Relaxed structures from a DFT study of the coincidence interface of Rh(111) with N-terminated TiN(111)

They can include metastable forms and reference structures, such as a clean host or a free molecule. Learned potentials proposed many of the starting structures, and made any amorphous part.

A periodic cell (N52Rh96Ti39), relaxed in r2SCAN with the first 42 atoms held:
187
Lattice="10.7495 0 0 -5.3747 9.3093 0 -5.3747 3.1031 21.6533" pbc="T T T"
Rh 3.018 0.235 0.91
Rh 5.771 0.269 0.939
Rh 8.455 0.334 0.935
Rh 0.345 0.355 0.91
Rh 4.32 2.531 0.935
Rh -1.061 2.722 0.939
Rh 1.587 2.653 0.86
Rh 2.928 4.855 0.932
Rh 5.605 4.888 0.939
Rh -2.46 5.014 0.935
Rh 0.249 5.056 0.932
Rh 4.34 7.216 0.86
Rh -3.797 7.289 0.91
Rh -0.987 7.319 0.86
Rh 1.763 7.276 0.932
Rh 7.021 2.626 0.961
Ti 5.375 3.112 19.745
Ti -2.484 3.81 19.745
Ti -4.519 5.935 19.748
Ti -0.823 9.596 19.748
Ti -8.7 10.267 19.745
Ti -5.842 10.966 19.748
Ti 0.38 4.55 19.756
Ti 3.301 5.222 19.756
Ti -1.626 6.723 19.797
Ti 1.259 7.416 19.756
Ti -6.606 8.066 19.797
Ti -2.952 11.708 19.797
Ti -3.728 8.832 19.89
N 1.647 5.729 20.635
N 3.7 3.565 20.686
N -1.254 5.033 20.686
N -6.202 6.381 20.683
N -0.368 7.915 20.683
N -8.255 8.59 20.686
N -4.614 12.201 20.683
N -4.146 4.288 20.815
N -3.282 7.117 20.805
N -5.437 9.304 20.805
N -2.466 10.077 20.805
N 0.416 10.743 20.815
N -7.455 11.466 20.815
Rh 2.976 1.826 3.101
Rh 5.684 1.845 3.121
Rh 0.289 1.859 3.101
Rh 8.366 1.858 3.121
Rh 4.32 4.141 3.118
Rh -1.066 4.208 3.118
Rh 1.611 4.161 3.095
Rh 7.014 4.175 3.121
Rh -2.398 6.53 3.101
Rh 0.306 6.545 3.095
Rh 3.023 6.482 3.095
Rh 5.678 6.489 3.101
Rh -3.728 8.832 3.122
Rh -1.027 8.841 3.101
Rh 1.685 8.839 3.118
Rh 4.362 8.832 3.101
Rh -1.038 1.069 5.298
Rh 1.645 1.074 5.291
Rh 4.328 1.075 5.298
Rh 7.023 1.069 5.306
Rh -2.381 3.406 5.306
Rh 0.307 3.404 5.291
Rh 2.983 3.403 5.304
Rh 5.672 3.403 5.306
Rh -3.725 5.734 5.298
Rh -1.036 5.736 5.304
Rh 1.647 5.729 5.292
Rh 4.33 5.732 5.291
Rh 2.994 8.05 5.304
Rh -5.07 8.056 5.291
Rh -2.385 8.059 5.291
Rh 0.303 8.052 5.291
Rh -1.045 2.62 7.487
Rh 1.643 2.621 7.493
Rh 4.338 2.624 7.5
Rh 7.021 2.626 7.499
Rh 0.299 4.949 7.485
Rh -2.389 4.951 7.5
Rh 2.996 4.952 7.485
Rh 5.686 4.953 7.487
Rh -3.727 7.282 7.5
Rh -1.043 7.286 7.493
Rh 1.645 7.286 7.485
Rh 4.34 7.28 7.493
Rh -5.072 9.606 7.5
Rh -2.386 9.609 7.5
Rh 0.3 9.615 7.487
Rh 2.991 9.613 7.5
Rh -2.388 1.811 9.696
Rh 0.317 1.826 9.69
Rh 2.99 1.867 9.689
Rh 5.645 1.873 9.696
Rh -1.016 4.148 9.673
Rh -3.692 4.194 9.696
Rh 1.654 4.18 9.669
Rh 4.348 4.215 9.673
Rh -5.057 6.529 9.69
Rh -2.37 6.497 9.689
Rh 0.302 6.497 9.669
Rh 2.984 6.51 9.669
Rh -6.429 8.824 9.689
Rh -3.728 8.832 9.669
Rh -1.069 8.833 9.69
Rh 1.608 8.826 9.673
Rh 1.647 5.729 11.829
Rh -2.33 3.299 11.86
Rh 0.379 3.342 11.856
Rh 3.063 3.468 11.852
Rh 5.74 3.5 11.86
Rh -1.02 5.634 11.852
Rh -3.669 5.703 11.93
Rh 4.348 5.825 11.856
Rh -2.426 8.001 11.88
Rh 0.213 8.021 11.856
Rh -5.099 8.121 11.88
Rh 2.897 8.087 11.852
Rh -6.468 10.346 11.93
Rh -3.659 10.376 11.88
Rh -1.047 10.449 11.93
Rh 1.53 10.389 11.86
N -2.02 2.155 13.64
N -4.174 4.341 13.64
N -3.311 7.171 13.629
N -5.376 9.302 13.629
N -2.498 10.025 13.629
N 0.384 10.692 13.64
N 0.799 2.868 13.757
N 3.662 3.543 13.762
N -1.254 5.077 13.762
N 1.647 5.729 13.809
N 4.548 6.426 13.757
N -0.407 7.894 13.757
N 2.532 8.568 13.762
Ti -3.728 2.626 14.553
Ti -0.85 3.393 14.647
Ti 4.919 4.736 14.647
Ti 0.871 9.06 14.647
Ti 2.034 4.043 14.688
Ti -2.936 5.523 14.696
Ti -0.008 6.237 14.688
Ti 2.913 6.908 14.688
Ti -4.972 7.648 14.698
Ti -2.081 8.347 14.698
Ti -6.99 9.801 14.696
Ti -4.132 10.502 14.698
Ti -1.258 11.173 14.696
N 2.47 2.375 16.03
N 5.375 3.099 15.983
N -2.495 3.815 15.983
N 0.401 4.535 16.047
N 3.304 5.248 16.047
N -4.549 5.977 16.017
N -1.67 6.693 16.03
N 1.235 7.405 16.047
N -6.61 8.119 16.03
N -3.728 8.832 16.023
N -0.844 9.549 16.017
N 2.06 10.274 15.983
N -5.791 10.971 16.017
Ti 0.798 2.847 17.224
Ti 3.718 3.554 17.22
Ti -4.146 4.28 17.193
Ti -1.273 5.023 17.22
Ti 1.647 5.729 17.222
Ti -6.183 6.435 17.224
Ti -0.425 7.905 17.224
Ti 2.495 8.611 17.22
Ti 0.423 10.746 17.193
Ti -7.461 11.471 17.193
Ti -3.31 7.178 17.251
Ti -5.37 9.297 17.251
Ti -2.505 10.022 17.251
N -0.846 3.339 18.414
N 2.058 4.054 18.396
N -5.786 4.765 18.414
N -2.907 5.482 18.427
N -0.01 6.211 18.396
N 2.892 6.924 18.396
N 0.823 9.083 18.414
N -7.04 9.796 18.427
N -1.237 11.219 18.427
N -9.103 11.936 18.422
N -4.961 7.643 18.461
N -2.082 8.36 18.461
N -4.142 10.494 18.461

A periodic cell (N52Rh95Ti39), relaxed in r2SCAN with the first 42 atoms held:
186
Lattice="10.7495 0 0 -5.3747 9.3093 0 -5.3747 3.1031 21.6533" pbc="T T T"
Rh 3.018 0.235 0.91
Rh 5.771 0.269 0.939
Rh 8.455 0.335 0.935
Rh 0.345 0.355 0.91
Rh 4.32 2.531 0.935
Rh -1.061 2.723 0.939
Rh 1.587 2.654 0.86
Rh 2.928 4.856 0.932
Rh 5.605 4.888 0.939
Rh -2.46 5.014 0.935
Rh 0.249 5.057 0.932
Rh 4.34 7.216 0.86
Rh -3.797 7.29 0.91
Rh -0.988 7.319 0.86
Rh 1.763 7.277 0.932
Rh 7.021 2.627 0.961
Ti 5.374 3.112 19.745
Ti -2.484 3.81 19.745
Ti -4.519 5.936 19.748
Ti -0.823 9.596 19.748
Ti -8.7 10.267 19.745
Ti -5.842 10.967 19.748
Ti 0.38 4.551 19.756
Ti 3.301 5.223 19.756
Ti -1.626 6.723 19.797
Ti 1.259 7.416 19.756
Ti -6.606 8.067 19.797
Ti -2.952 11.709 19.797
Ti -3.728 8.833 19.89
N 1.647 5.73 20.635
N 3.7 3.566 20.686
N -1.254 5.034 20.686
N -6.202 6.382 20.683
N -0.368 7.916 20.683
N -8.255 8.59 20.686
N -4.614 12.201 20.683
N -4.146 4.289 20.815
N -3.282 7.118 20.805
N -5.437 9.304 20.805
N -2.466 10.077 20.805
N 0.416 10.743 20.815
N -7.455 11.467 20.815
Rh 2.995 1.821 3.106
Rh 5.704 1.84 3.122
Rh 0.309 1.854 3.106
Rh 8.386 1.853 3.123
Rh 4.339 4.136 3.121
Rh -1.041 4.202 3.124
Rh 1.634 4.156 3.107
Rh 7.034 4.171 3.123
Rh -2.378 6.524 3.102
Rh 0.328 6.538 3.1
Rh 3.041 6.478 3.099
Rh 5.696 6.484 3.104
Rh -3.709 8.827 3.124
Rh -1.008 8.835 3.102
Rh 1.704 8.835 3.119
Rh 4.382 8.827 3.101
Rh -1.005 1.059 5.299
Rh 1.681 1.062 5.296
Rh 4.365 1.064 5.3
Rh 7.058 1.061 5.315
Rh -2.345 3.397 5.307
Rh 0.342 3.391 5.309
Rh 3.025 3.39 5.318
Rh 5.712 3.394 5.306
Rh -3.688 5.725 5.301
Rh -1.002 5.726 5.309
Rh 1.682 5.725 5.309
Rh 4.367 5.724 5.294
Rh -5.035 8.046 5.295
Rh -2.349 8.049 5.295
Rh 0.336 8.045 5.294
Rh 3.029 8.041 5.303
Rh -0.997 2.605 7.492
Rh 1.694 2.607 7.502
Rh 4.393 2.611 7.501
Rh 7.071 2.611 7.506
Rh -2.34 4.937 7.509
Rh 0.35 4.937 7.495
Rh 3.047 4.94 7.495
Rh 5.732 4.941 7.491
Rh -3.677 7.27 7.507
Rh -0.993 7.273 7.5
Rh 1.691 7.277 7.491
Rh 4.385 7.272 7.501
Rh -5.021 9.594 7.505
Rh -2.33 9.597 7.51
Rh 0.354 9.605 7.5
Rh 3.037 9.602 7.506
Rh -2.328 1.799 9.72
Rh 0.384 1.807 9.695
Rh 5.759 1.844 9.737
Rh 3.084 1.85 9.7
Rh -0.956 4.127 9.681
Rh -3.631 4.169 9.704
Rh 1.72 4.157 9.677
Rh 4.418 4.188 9.68
Rh -5 6.512 9.695
Rh -2.315 6.482 9.696
Rh 0.361 6.485 9.675
Rh 3.037 6.497 9.676
Rh -6.377 8.811 9.695
Rh -3.66 8.821 9.678
Rh -0.992 8.833 9.712
Rh 1.669 8.832 9.707
Rh 3.15 3.428 11.848
Rh 1.704 5.711 11.829
Rh 2.955 8.086 11.832
Rh -2.273 3.266 11.855
Rh 0.449 3.314 11.85
Rh 5.835 3.445 11.875
Rh -0.963 5.612 11.854
Rh -3.619 5.68 11.94
Rh 4.402 5.799 11.856
Rh -2.353 7.991 11.884
Rh 0.275 7.995 11.86
Rh -5.029 8.1 11.883
Rh -6.379 10.32 11.903
Rh -3.528 10.356 11.893
Rh -0.806 10.429 11.934
N -2.084 2.143 13.597
N -4.196 4.348 13.634
N -3.331 7.171 13.62
N -5.405 9.3 13.624
N 0.325 10.735 13.638
N -0.437 7.887 13.741
N 2.474 8.588 13.712
N -2.544 10.009 13.673
N 0.775 2.875 13.765
N 3.637 3.561 13.776
N -1.276 5.074 13.755
N 1.63 5.734 13.804
N 4.528 6.433 13.753
Ti -3.78 2.615 14.532
Ti -0.89 3.382 14.626
Ti 0.822 9.085 14.607
Ti -7.049 9.813 14.647
Ti 2.006 4.054 14.695
Ti 4.895 4.749 14.66
Ti -2.955 5.517 14.705
Ti -0.027 6.235 14.687
Ti 2.888 6.935 14.672
Ti -4.993 7.654 14.696
Ti -2.112 8.344 14.705
Ti -4.172 10.502 14.694
Ti -1.302 11.177 14.674
N 2.441 2.38 16.039
N 5.354 3.104 15.988
N -2.514 3.819 15.977
N 0.38 4.538 16.043
N 3.284 5.256 16.045
N -4.568 5.978 16.017
N -1.686 6.696 16.028
N 1.215 7.415 16.036
N -6.635 8.123 16.016
N -3.753 8.833 16.026
N -0.867 9.558 16.014
N 2.035 10.277 15.969
N -5.822 10.973 16.009
Ti 0.777 2.855 17.223
Ti 3.702 3.556 17.221
Ti -4.156 4.284 17.197
Ti -1.282 5.029 17.217
Ti 1.637 5.735 17.218
Ti -6.2 6.435 17.222
Ti -0.435 7.905 17.22
Ti 2.478 8.615 17.207
Ti -5.395 9.299 17.244
Ti 0.406 10.75 17.186
Ti -7.476 11.477 17.184
Ti -3.327 7.178 17.254
Ti -2.524 10.024 17.252
N -0.858 3.339 18.414
N 2.045 4.056 18.395
N -5.797 4.767 18.413
N -2.916 5.483 18.427
N -0.02 6.215 18.395
N 2.88 6.929 18.391
N 0.812 9.087 18.41
N -7.054 9.799 18.421
N -1.249 11.22 18.426
N -9.115 11.936 18.419
N -4.972 7.646 18.459
N -2.092 8.362 18.46
N -4.155 10.497 18.458

A periodic cell (N52Rh95Ti39), relaxed in r2SCAN with the first 42 atoms held:
186
Lattice="10.7495 0 0 -5.3747 9.3093 0 -5.3747 3.1031 21.6533" pbc="T T T"
Rh 3.018 0.235 0.91
Rh 5.771 0.269 0.939
Rh 8.455 0.335 0.935
Rh 0.345 0.355 0.91
Rh 4.32 2.531 0.935
Rh -1.061 2.723 0.939
Rh 1.587 2.654 0.86
Rh 2.928 4.856 0.932
Rh 5.605 4.888 0.939
Rh -2.46 5.014 0.935
Rh 0.249 5.057 0.932
Rh 4.34 7.216 0.86
Rh -3.797 7.29 0.91
Rh -0.988 7.319 0.86
Rh 1.763 7.277 0.932
Rh 7.021 2.627 0.961
Ti 5.374 3.112 19.745
Ti -2.484 3.81 19.745
Ti -4.519 5.936 19.748
Ti -0.823 9.596 19.748
Ti -8.7 10.267 19.745
Ti -5.842 10.967 19.748
Ti 0.38 4.551 19.756
Ti 3.301 5.223 19.756
Ti -1.626 6.723 19.797
Ti 1.259 7.416 19.756
Ti -6.606 8.067 19.797
Ti -2.952 11.709 19.797
Ti -3.728 8.833 19.89
N 1.647 5.73 20.635
N 3.7 3.566 20.686
N -1.254 5.034 20.686
N -6.202 6.382 20.683
N -0.368 7.916 20.683
N -8.255 8.59 20.686
N -4.614 12.201 20.683
N -4.146 4.289 20.815
N -3.282 7.118 20.805
N -5.437 9.304 20.805
N -2.466 10.077 20.805
N 0.416 10.743 20.815
N -7.455 11.467 20.815
Rh 0.295 1.845 3.102
Rh 2.984 1.812 3.105
Rh 5.69 1.829 3.13
Rh 8.37 1.844 3.125
Rh 1.619 4.145 3.097
Rh 4.33 4.125 3.123
Rh -1.06 4.194 3.119
Rh 7.019 4.161 3.126
Rh -2.392 6.517 3.102
Rh 0.313 6.531 3.098
Rh 3.029 6.467 3.098
Rh 5.684 6.475 3.102
Rh -3.723 8.819 3.123
Rh -1.021 8.828 3.104
Rh 1.691 8.826 3.121
Rh 4.368 8.817 3.101
Rh -1.026 1.043 5.298
Rh 1.653 1.048 5.294
Rh 4.336 1.049 5.312
Rh 7.039 1.042 5.32
Rh -2.366 3.38 5.311
Rh 0.318 3.378 5.295
Rh 2.993 3.378 5.307
Rh 5.687 3.381 5.324
Rh -3.711 5.709 5.3
Rh -1.025 5.711 5.307
Rh 1.658 5.703 5.295
Rh 4.343 5.704 5.291
Rh -5.059 8.03 5.297
Rh -2.374 8.033 5.291
Rh 0.313 8.027 5.293
Rh 3.006 8.021 5.304
Rh -1.03 2.576 7.498
Rh 1.658 2.583 7.499
Rh 4.351 2.585 7.51
Rh 7.038 2.588 7.506
Rh -2.372 4.914 7.508
Rh 0.314 4.914 7.488
Rh 3.012 4.917 7.49
Rh 5.702 4.92 7.494
Rh -3.712 7.249 7.506
Rh 4.358 7.245 7.499
Rh -1.03 7.254 7.497
Rh 1.66 7.252 7.491
Rh -5.057 9.563 7.509
Rh -2.372 9.574 7.502
Rh 0.317 9.58 7.495
Rh 3.008 9.569 7.506
Rh -2.348 1.741 9.716
Rh 0.337 1.761 9.699
Rh 3.005 1.818 9.698
Rh 5.672 1.826 9.709
Rh -3.662 4.137 9.708
Rh -1 4.091 9.683
Rh 1.673 4.135 9.672
Rh 4.376 4.17 9.679
Rh -5.031 6.478 9.695
Rh -2.365 6.451 9.696
Rh 0.312 6.451 9.671
Rh 3.012 6.466 9.672
Rh -6.381 8.745 9.726
Rh -3.732 8.767 9.706
Rh -1.066 8.791 9.695
Rh 1.629 8.777 9.677
Rh 0.404 3.287 11.85
Rh -1.011 5.577 11.846
Rh 1.662 5.687 11.827
Rh 4.384 5.812 11.829
Rh -2.262 3.181 11.894
Rh 3.085 3.436 11.853
Rh 5.773 3.441 11.853
Rh -3.65 5.646 11.946
Rh -2.434 7.957 11.856
Rh 0.217 7.976 11.858
Rh 2.897 8.031 11.853
Rh -6.309 10.153 11.914
Rh -3.642 10.306 11.884
Rh 1.567 10.323 11.854
Rh -1.025 10.412 11.933
N -4.183 4.369 13.628
N -3.331 7.191 13.595
N -5.399 9.361 13.64
N -2.506 10.043 13.63
N 0.376 10.715 13.641
N -2.052 2.201 13.693
N 4.546 6.467 13.713
N 2.514 8.598 13.742
N 0.786 2.896 13.768
N 3.658 3.568 13.764
N -1.262 5.09 13.765
N 1.644 5.748 13.804
N -0.418 7.904 13.756
Ti -3.751 2.658 14.573
Ti 4.909 4.775 14.643
Ti -4.982 7.701 14.618
Ti 0.854 9.08 14.646
Ti -0.862 3.415 14.666
Ti 2.031 4.065 14.689
Ti -2.942 5.548 14.692
Ti -0.011 6.25 14.688
Ti 2.913 6.939 14.672
Ti -2.092 8.359 14.688
Ti -7.008 9.846 14.677
Ti -4.151 10.527 14.686
Ti -1.27 11.192 14.687
N 2.463 2.392 16.03
N 5.367 3.121 15.981
N -2.508 3.841 15.995
N 3.3 5.27 16.036
N -4.559 5.996 16.003
N -1.68 6.709 16.023
N 1.229 7.422 16.042
N -6.615 8.137 16.014
N -3.742 8.849 16.004
N -0.855 9.565 16.012
N 2.049 10.288 15.987
N -5.801 10.995 16.025
N 0.396 4.554 16.053
Ti 0.795 2.867 17.23
Ti 3.715 3.57 17.219
Ti -4.154 4.297 17.195
Ti -1.281 5.044 17.223
Ti 1.648 5.748 17.219
Ti -6.184 6.453 17.212
Ti -3.324 7.195 17.239
Ti -0.432 7.916 17.221
Ti 2.487 8.627 17.214
Ti -5.38 9.309 17.24
Ti -2.51 10.037 17.247
Ti 0.411 10.76 17.192
Ti -7.472 11.487 17.202
N -0.85 3.349 18.415
N 2.054 4.065 18.396
N -5.79 4.778 18.412
N -2.912 5.494 18.425
N -0.015 6.223 18.396
N 2.889 6.936 18.392
N 0.818 9.093 18.412
N -7.045 9.805 18.425
N -1.243 11.227 18.427
N -9.11 11.945 18.423
N -4.965 7.654 18.457
N -2.088 8.369 18.457
N -4.146 10.504 18.456

A periodic cell (N52Rh95Ti39), relaxed in r2SCAN with the first 42 atoms held:
186
Lattice="10.7495 0 0 -5.3747 9.3093 0 -5.3747 3.1031 21.6533" pbc="T T T"
Rh 3.018 0.235 0.91
Rh 5.771 0.269 0.939
Rh 8.455 0.335 0.935
Rh 0.345 0.355 0.91
Rh 4.32 2.531 0.935
Rh -1.061 2.723 0.939
Rh 1.587 2.654 0.86
Rh 2.928 4.856 0.932
Rh 5.605 4.888 0.939
Rh -2.46 5.014 0.935
Rh 0.249 5.057 0.932
Rh 4.34 7.216 0.86
Rh -3.797 7.29 0.91
Rh -0.988 7.319 0.86
Rh 1.763 7.277 0.932
Rh 7.021 2.627 0.961
Ti 5.374 3.112 19.745
Ti -2.484 3.81 19.745
Ti -4.519 5.936 19.748
Ti -0.823 9.596 19.748
Ti -8.7 10.267 19.745
Ti -5.842 10.967 19.748
Ti 0.38 4.551 19.756
Ti 3.301 5.223 19.756
Ti -1.626 6.723 19.797
Ti 1.259 7.416 19.756
Ti -6.606 8.067 19.797
Ti -2.952 11.709 19.797
Ti -3.728 8.833 19.89
N 1.647 5.73 20.635
N 3.7 3.566 20.686
N -1.254 5.034 20.686
N -6.202 6.382 20.683
N -0.368 7.916 20.683
N -8.255 8.59 20.686
N -4.614 12.201 20.683
N -4.146 4.289 20.815
N -3.282 7.118 20.805
N -5.437 9.304 20.805
N -2.466 10.077 20.805
N 0.416 10.743 20.815
N -7.455 11.467 20.815
Rh 2.977 1.821 3.1
Rh 5.686 1.841 3.122
Rh 0.29 1.854 3.105
Rh 8.369 1.855 3.125
Rh 4.322 4.137 3.118
Rh -1.064 4.204 3.125
Rh 1.612 4.156 3.101
Rh 7.017 4.17 3.126
Rh -2.396 6.524 3.103
Rh 0.307 6.538 3.098
Rh 3.024 6.478 3.097
Rh 5.68 6.485 3.103
Rh -3.727 8.827 3.122
Rh -1.026 8.836 3.101
Rh 1.688 8.835 3.118
Rh 4.365 8.827 3.102
Rh -1.035 1.056 5.302
Rh 1.651 1.063 5.292
Rh 4.332 1.067 5.301
Rh 7.024 1.058 5.308
Rh -2.38 3.391 5.324
Rh 0.312 3.39 5.305
Rh 2.987 3.396 5.3
Rh 5.676 3.396 5.303
Rh -3.719 5.726 5.301
Rh -1.033 5.727 5.314
Rh 1.65 5.72 5.295
Rh 4.334 5.724 5.293
Rh -5.066 8.047 5.294
Rh 0.307 8.045 5.289
Rh 2.997 8.041 5.307
Rh -2.38 8.051 5.291
Rh -1.04 2.603 7.496
Rh 1.653 2.608 7.495
Rh 4.344 2.613 7.494
Rh 7.022 2.614 7.506
Rh -2.385 4.937 7.509
Rh 0.303 4.934 7.491
Rh 3.001 4.942 7.489
Rh 5.69 4.943 7.49
Rh -3.718 7.272 7.505
Rh -1.038 7.273 7.494
Rh 1.647 7.272 7.487
Rh 4.346 7.272 7.5
Rh -5.061 9.594 7.507
Rh -2.373 9.597 7.503
Rh 0.301 9.604 7.491
Rh 2.993 9.599 7.51
Rh -2.396 1.788 9.715
Rh 0.335 1.804 9.698
Rh 3.022 1.848 9.7
Rh 5.637 1.86 9.71
Rh -1.011 4.115 9.684
Rh -3.69 4.171 9.704
Rh 1.661 4.155 9.673
Rh 4.354 4.196 9.673
Rh -5.046 6.523 9.694
Rh -2.36 6.479 9.688
Rh 0.305 6.476 9.668
Rh 2.989 6.5 9.672
Rh -6.421 8.815 9.699
Rh -3.701 8.832 9.683
Rh -1.059 8.837 9.718
Rh 1.594 8.824 9.684
Rh 3.095 3.438 11.835
Rh -1.02 5.593 11.848
Rh 1.657 5.704 11.83
Rh 0.21 7.979 11.834
Rh 2.889 8.095 11.845
Rh -2.348 3.255 11.872
Rh 0.411 3.296 11.85
Rh 5.73 3.483 11.869
Rh -3.671 5.677 11.902
Rh 4.359 5.828 11.857
Rh -2.405 7.96 11.88
Rh -5.068 8.128 11.886
Rh -6.455 10.326 11.917
Rh -3.495 10.35 11.89
Rh 1.368 10.353 11.878
N -2.019 2.158 13.644
N -3.311 7.184 13.638
N -5.382 9.299 13.632
N 3.667 3.55 13.745
N -4.166 4.348 13.651
N -0.416 7.909 13.737
N 2.526 8.584 13.75
N -2.524 10.017 13.66
N 0.402 10.724 13.652
N 0.797 2.876 13.761
N -1.255 5.081 13.762
N 1.646 5.732 13.808
N 4.543 6.431 13.756
Ti -3.719 2.637 14.56
Ti 4.921 4.744 14.646
Ti 0.857 9.079 14.619
Ti -1.252 11.162 14.61
Ti -0.853 3.4 14.653
Ti 2.035 4.045 14.688
Ti -2.935 5.541 14.697
Ti -0.009 6.248 14.68
Ti 2.906 6.923 14.684
Ti -4.975 7.653 14.699
Ti -2.085 8.368 14.691
Ti -6.995 9.81 14.695
Ti -4.142 10.503 14.688
N 2.463 2.378 16.026
N 5.376 3.102 15.98
N -2.495 3.821 15.988
N 0.402 4.541 16.045
N 3.304 5.25 16.042
N -4.55 5.979 16.018
N -1.67 6.703 16.028
N 1.231 7.414 16.04
N -6.614 8.122 16.029
N -3.734 8.836 16.028
N -0.845 9.565 16.007
N 2.062 10.277 15.987
N -5.797 10.977 16.024
Ti 0.793 2.852 17.222
Ti 3.719 3.551 17.211
Ti -4.143 4.286 17.193
Ti -1.273 5.028 17.22
Ti 1.648 5.729 17.219
Ti -6.187 6.434 17.222
Ti -0.422 7.902 17.218
Ti 2.492 8.613 17.22
Ti -2.505 10.03 17.245
Ti 0.42 10.75 17.184
Ti -7.459 11.474 17.201
Ti -3.31 7.18 17.256
Ti -5.374 9.299 17.254
N -0.846 3.342 18.416
N 2.058 4.055 18.393
N -5.787 4.766 18.412
N -2.907 5.485 18.428
N -0.01 6.216 18.396
N 2.89 6.925 18.395
N 0.82 9.087 18.411
N -7.043 9.798 18.428
N -1.238 11.22 18.424
N -9.106 11.938 18.421
N -4.962 7.646 18.461
N -2.082 8.364 18.458
N -4.141 10.497 18.459
